Relaxed structures from a DFT study of N on O's site in amorphous In-Ga-Zn oxide (In:Ga:Zn = 2:1:3)

They can include metastable forms and reference structures, such as a clean host or a free molecule. Learned potentials proposed many of the starting structures, and made any amorphous part.

A periodic cell (Ga12In24O90Zn36), relaxed in r2SCAN:
162
Lattice="12.6884 0 0 0 12.6884 0 0 0 12.6884" pbc="T T T"
O 4.411 5.743 0.014
Zn 9.003 10.284 0.029
O 1.449 1.85 0.336
O 2.108 9.345 0.541
O 7.133 12.512 0.487
In 5.795 1.633 0.589
Ga 1.194 3.655 0.615
O 12.405 12.159 0.564
O 4.452 12.437 0.612
O 12.043 3.835 0.802
O 5.614 9.183 0.825
Zn 8.274 3.81 0.935
O 12.018 9.545 0.897
Zn 10.965 5.454 0.993
O 8.842 8.485 0.966
In 0.646 7.941 1.284
In 8.843 0.791 1.428
Zn 3.814 8.721 1.357
O 9.62 11.508 1.361
Ga 3.525 5.571 1.633
O 6.796 6.439 1.633
O 10.879 1.44 1.737
In 5.815 11.162 1.718
O 4.295 2.399 1.77
Ga 11.361 11.054 1.784
O 7.296 2.304 1.904
In 0.424 0.857 1.974
O 2.214 4.347 1.971
O 2.714 7.195 2.003
Zn 7.137 8.428 1.951
O 9.6 4.384 2.137
O 11.713 6.819 2.085
Zn 3.637 0.672 2.16
Zn 10.306 8.272 2.193
O 4.19 9.882 2.918
O 7.215 10.163 2.926
In 11.066 3.118 2.95
O 2.146 12.602 3.001
O 4.601 5.216 3.134
O 10.607 9.913 3.248
Zn 2.613 10.744 3.235
Ga 6.27 5.954 3.336
O 12.22 11.986 3.314
O 5.305 12.61 3.295
O 0.331 2.465 3.351
Zn 4.282 3.295 3.439
Zn 6.656 1.403 3.496
O 8.341 0.426 3.604
O 0.624 8.389 3.574
Zn 1.438 4.032 3.723
Zn 9.205 5.368 3.726
In 8.881 11.066 3.822
O 9.729 7.244 3.912
Zn 2.267 7.271 3.974
O 6.527 7.632 4.149
In 11.886 6.764 4.29
O 11.021 4.773 4.372
O 7.451 5.027 4.388
Zn 5.117 8.93 4.372
In 12.447 10.122 4.382
O 1.137 5.766 4.471
O 5.613 2.498 4.693
Zn 11.628 0.558 4.796
O 10.561 2.234 4.95
O 2.712 2.965 4.856
O 1.777 10.646 5.021
Zn 2.066 12.629 5.025
O 3.668 7.741 5.193
In 8.327 7.928 5.261
In 5.323 12.047 5.292
O 10.12 12.165 5.406
Zn 8.931 1.074 5.462
Zn 6.896 3.709 5.625
O 8.418 9.938 5.626
O 0.562 0.769 5.943
Ga 11.113 3.748 5.912
O 4.885 10.146 5.877
O 11.417 9.422 6.006
O 3.651 0.351 6.077
Ga 1.358 2.451 6.113
In 4.273 2.497 6.334
O 11.909 6.62 6.402
Zn 0.91 5.708 6.466
In 2.924 9.603 6.509
O 6.967 12.359 6.483
O 7.964 2.382 6.581
O 0.157 3.727 6.553
Zn 10.106 10.667 6.627
O 5.247 4.391 6.716
In 4.287 6.513 6.768
O 8.69 7.089 7.073
O 1.365 8.253 7.151
Zn 7.49 10.66 7.253
O 10.29 4.368 7.413
O 2.552 5.564 7.391
O 2.532 2.384 7.548
Ga 12.435 9.06 7.482
Zn 12.523 0.024 7.752
Zn 6.903 1.094 7.811
Zn 8.745 3.439 8.041
In 10.565 6.473 7.995
O 3.815 8.268 8.004
O 0.197 10.803 7.951
O 11.081 1.226 8.151
O 5.073 1.637 8.152
O 5.747 6.407 8.308
O 3.109 10.955 8.282
O 9.234 11.1 8.266
In 3.258 0.405 8.364
O 6.789 9.342 8.466
Ga 5.638 4.606 8.562
Zn 2.361 4.092 8.659
In 7.467 7.4 8.763
Ga 2.205 7.687 8.761
O 11.509 8.209 8.804
O 1.24 0.195 9.141
Zn 9.711 0.251 9.086
O 7.156 3.834 9.104
In 4.853 9.913 9.064
In 11.697 2.967 9.203
O 7.926 0.961 9.438
Ga 1.295 10.975 9.537
O 0.993 3.25 9.708
O 4.205 4.17 9.69
O 9.153 6.631 9.703
O 9.704 3.306 9.845
O 11.809 5.253 9.768
O 2.084 6.274 9.916
O 1.476 8.999 9.905
Zn 4.821 2.322 10.039
Zn 9.203 10.274 9.973
O 5.355 11.703 10.1
O 3.355 1.17 10.462
Zn 10.029 5.045 10.581
O 4.463 8.765 10.744
In 7.886 2.778 10.816
In 12.056 8.778 10.765
O 12.453 10.839 10.787
In 1.34 1.528 10.877
Ga 0.545 5.736 10.859
O 9.548 12.066 10.926
In 7.193 12.289 10.985
O 11.896 1.538 11.053
Zn 3.404 5.338 11.1
O 10.048 9.108 11.239
O 2.34 11.237 11.186
O 6.134 1.652 11.271
O 7.6 10.193 11.328
O 6.901 7.139 11.411
Zn 2.806 9.278 11.4
Zn 3.987 12.217 11.426
Zn 11.372 12.345 11.456
Zn 6.116 8.972 11.655
In 8.946 7.439 11.798
O 1.692 4.761 11.949
O 0.013 7.168 11.954
O 6.949 4.186 12.282
O 9.657 5.598 12.335
O 9.087 2.269 12.497
Zn 0.898 10.807 12.544
Zn 11.034 2.359 12.579
Ga 6.28 5.85 12.611

A periodic cell (Ga12In24NO89Zn36, charge -1), relaxed in r2SCAN:
162
Lattice="12.6884 0 0 0 12.6884 0 0 0 12.6884" pbc="T T T"
O 4.401 5.746 0.029
Ga 6.264 5.849 0.004
Zn 9.074 10.273 0.004
O 1.553 1.847 0.347
O 2.106 9.259 0.438
N 7.021 0.023 0.504
In 6.069 2.027 0.577
Ga 1.194 3.678 0.593
O 12.462 12.162 0.579
O 12.057 3.833 0.674
O 4.037 12.112 0.745
O 5.597 9.245 0.838
Zn 8.409 3.899 0.909
Zn 11.036 5.479 0.933
O 12.043 9.544 0.878
O 8.874 8.469 0.958
Zn 3.207 1.125 1.243
In 0.66 7.94 1.293
In 8.826 0.776 1.434
Zn 3.768 8.823 1.415
O 9.663 11.492 1.352
O 4.384 2.553 1.598
In 5.989 11.247 1.637
O 10.854 1.469 1.718
Ga 3.531 5.577 1.661
O 6.757 6.486 1.709
Ga 11.403 11.04 1.793
Zn 7.135 8.447 1.89
In 0.354 0.882 2.026
O 2.212 4.339 1.957
O 2.719 7.197 2.014
O 7.47 2.463 2.094
O 9.692 4.485 2.132
O 11.718 6.822 2.076
Zn 10.325 8.288 2.209
Zn 3.39 11.543 2.674
O 2.25 0.328 2.909
O 7.249 10.091 2.948
In 11 3.121 2.982
O 4.087 9.873 3.007
O 4.598 5.166 3.15
O 0.282 2.562 3.303
O 10.683 9.921 3.258
O 12.252 12.017 3.325
O 5.319 12.483 3.333
Zn 6.617 1.318 3.43
Zn 4.249 3.203 3.392
Ga 6.234 5.959 3.407
O 8.325 0.358 3.626
O 0.59 8.352 3.578
Zn 1.431 4.068 3.723
Zn 9.201 5.399 3.732
In 8.921 11.02 3.828
O 9.72 7.272 3.92
Zn 2.258 7.33 3.971
In 11.877 6.791 4.304
O 11.001 4.791 4.406
O 7.465 5.021 4.394
O 6.429 7.564 4.354
Zn 5.105 8.98 4.369
In 12.6 10.151 4.377
O 1.14 5.789 4.47
O 5.603 2.453 4.649
Zn 11.625 0.538 4.846
O 2.72 2.995 4.838
Zn 2.119 12.61 4.881
O 10.553 2.224 4.962
O 1.791 10.72 5.098
O 3.652 7.765 5.188
In 8.297 7.914 5.277
In 5.35 12.012 5.338
O 10.125 12.156 5.432
Zn 8.893 1.028 5.466
Zn 6.896 3.659 5.566
O 8.452 9.916 5.646
O 0.604 0.765 5.899
Ga 11.143 3.741 5.909
O 11.472 9.418 5.959
O 4.967 10.117 5.975
O 3.666 0.352 6.066
Ga 1.389 2.434 6.091
In 4.29 2.475 6.307
Zn 0.937 5.725 6.447
O 11.913 6.592 6.413
O 0.188 3.713 6.546
In 2.93 9.625 6.458
O 7.007 12.363 6.511
O 7.955 2.372 6.584
Zn 10.157 10.631 6.624
O 5.256 4.373 6.69
In 4.328 6.542 6.721
O 8.72 7.045 7.069
O 1.37 8.241 7.109
Zn 7.531 10.654 7.263
O 2.571 5.63 7.402
O 2.558 2.397 7.535
O 10.358 4.316 7.451
Ga 12.451 9.051 7.459
Zn 12.555 0.011 7.702
Zn 6.906 1.078 7.848
Zn 8.751 3.445 8.009
In 10.589 6.462 8.01
O 3.825 8.272 7.975
O 0.17 10.792 7.969
O 11.105 1.203 8.141
O 5.075 1.635 8.154
In 3.277 0.381 8.339
O 5.767 6.404 8.273
O 3.122 10.944 8.278
O 9.275 11.081 8.261
Ga 5.649 4.6 8.528
O 6.837 9.337 8.491
Zn 2.373 4.115 8.624
In 7.488 7.385 8.738
Ga 2.218 7.645 8.695
O 11.511 8.209 8.786
In 4.873 9.902 9.029
O 1.262 0.186 9.095
Zn 9.742 0.222 9.098
In 11.7 2.998 9.105
O 7.198 3.902 9.097
O 7.944 0.927 9.46
Ga 1.307 10.95 9.512
O 0.988 3.258 9.655
O 4.204 4.199 9.657
O 9.153 6.614 9.713
O 9.725 3.286 9.828
O 11.809 5.26 9.753
O 2.093 6.276 9.915
O 1.472 8.957 9.851
Zn 4.748 2.343 10.027
Zn 9.179 10.273 9.977
O 5.361 11.687 10.121
O 3.349 1.129 10.507
Zn 10.037 5.022 10.578
O 4.504 8.738 10.705
In 12.075 8.762 10.75
In 1.335 1.528 10.799
In 7.903 2.754 10.758
Ga 0.555 5.725 10.844
O 12.478 10.818 10.793
O 9.596 12.047 10.931
O 11.935 1.516 11.06
Zn 3.427 5.365 11.092
O 2.349 11.182 11.13
In 7.166 12.315 11.072
O 6.097 1.781 11.212
O 10.062 9.083 11.219
Zn 2.819 9.207 11.328
O 7.62 10.18 11.349
O 6.901 7.111 11.49
Zn 3.999 12.126 11.46
Zn 11.41 12.317 11.472
Zn 6.116 8.973 11.674
In 8.953 7.424 11.796
O 1.719 4.726 11.901
O 12.666 7.125 11.951
O 9.629 5.553 12.336
O 6.892 4.14 12.42
O 9.077 2.328 12.476
Zn 11.014 2.357 12.534
Zn 0.946 10.791 12.536

A periodic cell (Ga12In24NO89Zn36, charge -1), relaxed in HSE06:
162
Lattice="12.6884 0 0 0 12.6884 0 0 0 12.6884" pbc="T T T"
O 4.414 5.729 0.023
Zn 9.071 10.255 0.031
O 1.577 1.835 0.361
O 2.092 9.242 0.436
N 7.043 0.054 0.486
In 6.095 2.048 0.553
Ga 1.213 3.665 0.606
O 12.482 12.167 0.604
O 12.081 3.833 0.705
O 4.069 12.091 0.757
Zn 8.422 3.892 0.894
Zn 11.03 5.479 0.914
O 5.593 9.268 0.883
O 12.032 9.547 0.943
O 8.877 8.458 0.953
Zn 3.228 1.103 1.274
In 0.655 7.941 1.292
O 9.696 11.529 1.309
In 8.832 0.79 1.429
Zn 3.751 8.831 1.428
O 4.431 2.502 1.618
Ga 3.535 5.578 1.647
In 6.044 11.275 1.605
O 10.855 1.472 1.743
O 6.788 6.46 1.669
Ga 11.404 11.065 1.818
Zn 7.142 8.446 1.924
In 0.376 0.872 2.047
O 2.259 4.301 1.959
O 2.699 7.177 2
O 7.473 2.462 2.079
O 9.702 4.479 2.12
O 11.727 6.823 2.057
Zn 10.353 8.325 2.192
Zn 3.442 11.52 2.663
O 2.259 0.29 2.914
O 7.313 10.156 2.884
In 11.021 3.134 2.979
O 4.618 5.181 3.123
O 3.954 9.798 3.073
O 0.29 2.556 3.293
O 10.662 9.96 3.277
O 12.264 12.019 3.346
O 5.332 12.43 3.343
Zn 6.593 1.31 3.408
Zn 4.256 3.227 3.383
Ga 6.254 5.966 3.363
O 8.326 0.387 3.616
O 0.581 8.353 3.579
Zn 1.444 4.067 3.718
Zn 9.207 5.405 3.717
In 8.921 11.066 3.842
O 9.732 7.28 3.899
Zn 2.264 7.336 3.964
O 6.491 7.641 4.175
In 11.889 6.779 4.266
O 11.015 4.797 4.376
O 7.459 5.055 4.398
Zn 5.053 8.935 4.383
In 12.595 10.14 4.381
O 1.144 5.789 4.458
O 5.592 2.451 4.643
Zn 11.624 0.557 4.85
O 2.713 2.992 4.845
Zn 2.098 12.584 4.888
O 10.567 2.257 4.96
O 3.668 7.691 5.215
In 8.302 7.966 5.203
O 1.75 10.707 5.166
In 5.327 11.984 5.349
Zn 8.91 1.088 5.431
O 10.111 12.196 5.439
Zn 6.868 3.674 5.551
O 8.436 9.948 5.625
O 0.597 0.774 5.91
Ga 11.13 3.784 5.911
O 11.476 9.463 5.979
O 4.933 10.094 5.961
O 3.658 0.338 6.059
Ga 1.373 2.444 6.09
In 4.276 2.451 6.293
Zn 0.911 5.718 6.432
O 11.904 6.63 6.366
O 0.176 3.731 6.521
In 2.928 9.621 6.487
O 6.946 12.339 6.535
O 7.937 2.378 6.567
Zn 10.138 10.658 6.612
O 5.22 4.351 6.699
In 4.275 6.51 6.779
O 8.671 7.15 7.018
O 1.371 8.256 7.123
O 10.237 4.451 7.34
Zn 7.522 10.646 7.271
O 2.517 5.63 7.45
O 2.549 2.381 7.521
Ga 12.456 9.067 7.462
Zn 12.579 0.024 7.718
Zn 6.898 1.084 7.837
In 10.52 6.521 7.901
Zn 8.757 3.456 7.986
O 3.811 8.26 8.004
O 0.147 10.796 8.018
O 5.054 1.62 8.141
O 11.131 1.21 8.199
In 3.271 0.375 8.336
O 5.771 6.374 8.256
O 3.144 10.947 8.287
O 9.262 11.064 8.264
Ga 5.648 4.574 8.525
O 6.803 9.338 8.499
Zn 2.37 4.075 8.632
In 7.46 7.401 8.698
Ga 2.197 7.638 8.707
O 11.528 8.169 8.763
O 1.278 0.173 9.121
Zn 9.729 0.205 9.082
O 7.189 3.869 9.086
In 4.862 9.901 9.061
In 11.73 2.911 9.288
O 7.938 0.92 9.455
Ga 1.29 10.947 9.543
O 9.133 6.643 9.65
O 1.036 3.184 9.694
O 4.206 4.184 9.655
O 9.726 3.304 9.789
O 11.854 5.167 9.799
O 1.455 8.961 9.85
Zn 4.759 2.321 10.018
O 2.092 6.302 9.958
Zn 9.176 10.282 9.999
O 5.386 11.665 10.153
O 3.373 1.098 10.508
Zn 10.04 5.071 10.504
In 7.925 2.745 10.739
In 12.06 8.743 10.718
O 4.502 8.768 10.74
In 1.379 1.479 10.842
O 12.47 10.789 10.831
Ga 0.561 5.727 10.872
O 9.606 12.055 10.917
O 11.968 1.508 11.108
Zn 3.425 5.35 11.09
O 2.337 11.181 11.147
In 7.179 12.32 11.072
O 6.12 1.798 11.204
O 10.062 9.059 11.206
Zn 2.792 9.194 11.324
O 7.623 10.192 11.374
O 6.902 7.121 11.487
Zn 4.008 12.097 11.466
Zn 11.404 12.297 11.505
Zn 6.115 8.98 11.715
In 8.941 7.424 11.787
O 1.722 4.733 11.929
O 12.664 7.144 11.944
O 9.653 5.572 12.286
O 6.912 4.141 12.397
O 9.098 2.331 12.456
Zn 11.034 2.357 12.582
Zn 0.933 10.77 12.556
Ga 6.273 5.841 12.671

A periodic cell (Ga12In24O90Zn36), relaxed in r2SCAN:
162
Lattice="12.6884 0 0 0 12.6884 0 0 0 12.6884" pbc="T T T"
O 6.766 4.041 0.118
O 4.387 5.802 0.276
Ga 6.257 5.767 0.326
O 10.238 11.664 0.317
O 12.123 3.806 0.407
O 2.059 9.164 0.505
O 4.668 0.005 0.579
O 1.55 1.703 0.598
In 5.791 2.141 0.573
Ga 1.233 3.561 0.748
O 11.817 9.025 0.811
O 5.526 9.244 0.812
Zn 8.438 3.579 0.885
Zn 11.029 5.327 0.901
O 8.801 8.55 0.944
In 9.025 0.511 1.423
In 0.685 7.712 1.375
Zn 3.744 8.697 1.438
Ga 11.411 10.706 1.376
Zn 3.21 0.994 1.53
O 7.784 11.408 1.472
O 0.379 11.53 1.506
Zn 7.069 8.34 1.743
In 5.632 11.179 1.716
O 10.954 1.337 1.832
O 7.445 1.91 1.841
O 4.253 2.589 1.814
Ga 3.475 5.534 1.86
O 6.642 6.467 2.03
Zn 10.347 8.153 2.032
O 9.69 4.232 2.114
O 2.069 4.418 2.114
O 11.724 6.604 2.155
O 2.695 7.198 2.192
In 0.319 0.749 2.403
O 4.105 10.016 2.858
O 10.51 10.234 2.983
O 2.338 0.222 3.126
In 10.914 2.957 3.205
O 0.256 2.644 3.347
Zn 2.624 11.025 3.265
O 4.47 5.106 3.392
O 6.991 9.266 3.446
O 5.7 12.406 3.389
Zn 6.835 1.277 3.53
In 8.455 10.871 3.508
Zn 4.19 3.147 3.618
Zn 9.144 5.387 3.584
O 0.409 8.46 3.614
Ga 6.107 5.87 3.687
O 8.615 0.28 3.779
O 9.63 7.296 3.774
Zn 1.352 4.136 3.881
Zn 2.118 7.461 4.112
O 12.332 12.357 4.159
O 7.461 4.787 4.277
In 11.772 6.791 4.343
Zn 5.141 9.04 4.326
In 12.351 10.292 4.334
O 10.889 4.813 4.451
O 1.066 5.887 4.575
O 5.572 2.276 4.8
O 6.108 7.194 5.031
In 8.132 8.013 5.042
O 1.786 10.725 5.021
Zn 1.779 0.041 5.115
O 2.647 3.133 5.069
O 10.492 2.285 5.194
O 3.573 8.019 5.177
In 5.068 12.422 5.306
O 8.35 10.077 5.487
Zn 11.463 0.628 5.598
Zn 8.711 0.87 5.677
Zn 6.894 3.64 5.659
O 4.927 10.38 5.809
Ga 11.046 3.879 6.015
O 11.407 9.65 6.051
O 3.437 0.545 6.233
O 0.626 0.983 6.332
Ga 1.361 2.653 6.407
O 6.875 12.493 6.38
In 4.241 2.69 6.515
Zn 0.953 5.936 6.539
O 11.879 6.716 6.46
In 2.932 9.678 6.483
Zn 6.811 10.544 6.642
O 10.019 12.45 6.644
O 7.949 2.419 6.694
In 4.569 6.731 6.651
Zn 9.807 10.521 6.712
O 0.084 3.912 6.772
O 5.357 4.476 6.804
O 8.813 7.295 6.851
O 1.327 8.364 7.169
O 2.662 5.883 7.422
O 10.227 4.506 7.523
Ga 12.449 9.23 7.51
Zn 6.815 1.156 7.8
O 2.557 2.677 7.819
In 10.535 6.657 8.029
O 3.815 8.318 7.962
Zn 12.647 0.139 8.06
Zn 8.682 3.558 8.118
O 11.352 1.54 8.22
O 5.038 1.674 8.235
O 6.034 6.603 8.252
O 6.42 9.615 8.275
O 8.858 9.924 8.318
O 0.098 10.898 8.262
O 3 11.005 8.303
In 3.262 0.481 8.475
In 7.67 7.935 8.462
Zn 9.895 0.362 8.578
Ga 5.835 4.848 8.664
Ga 2.248 7.543 8.671
Zn 2.5 4.391 8.827
O 11.521 8.403 8.889
In 11.723 3.392 8.987
O 8.024 0.645 9.21
O 7.105 3.684 9.233
In 4.593 9.899 9.196
O 1.367 0.201 9.387
O 9.024 6.739 9.616
Zn 10.295 9.858 9.569
Ga 1.408 10.921 9.686
In 7.613 11.219 9.666
O 4.373 4.387 9.773
O 11.728 5.405 9.812
O 9.714 3.284 9.9
O 0.912 3.497 9.914
O 1.549 8.882 9.927
O 2.109 6.145 9.953
O 5.51 11.635 9.971
O 9.937 11.724 10.011
Zn 4.921 2.504 10.085
O 3.434 1.328 10.588
Zn 9.886 5.082 10.585
In 8.06 2.232 10.679
O 4.449 8.503 10.72
Ga 0.632 5.368 10.928
In 1.378 1.666 10.969
In 12.309 8.6 11.114
O 0.045 10.734 11.148
O 7.629 9.79 11.198
O 2.719 11.131 11.217
O 12.085 1.178 11.346
O 6.176 1.681 11.313
Zn 3.523 5.417 11.274
O 10.271 8.99 11.287
Zn 11.31 12.123 11.289
Zn 2.827 9.032 11.447
Zn 4.345 12.371 11.35
In 8.898 7.513 11.714
Zn 6.045 8.769 11.676
O 6.881 6.996 11.838
O 1.941 4.53 12.044
O 0.212 6.84 12.075
O 9.592 5.637 12.358
O 9.166 2.002 12.473
Zn 11.132 2.21 12.611
Zn 8.833 10.303 12.641
Zn 1.37 10.991 12.643
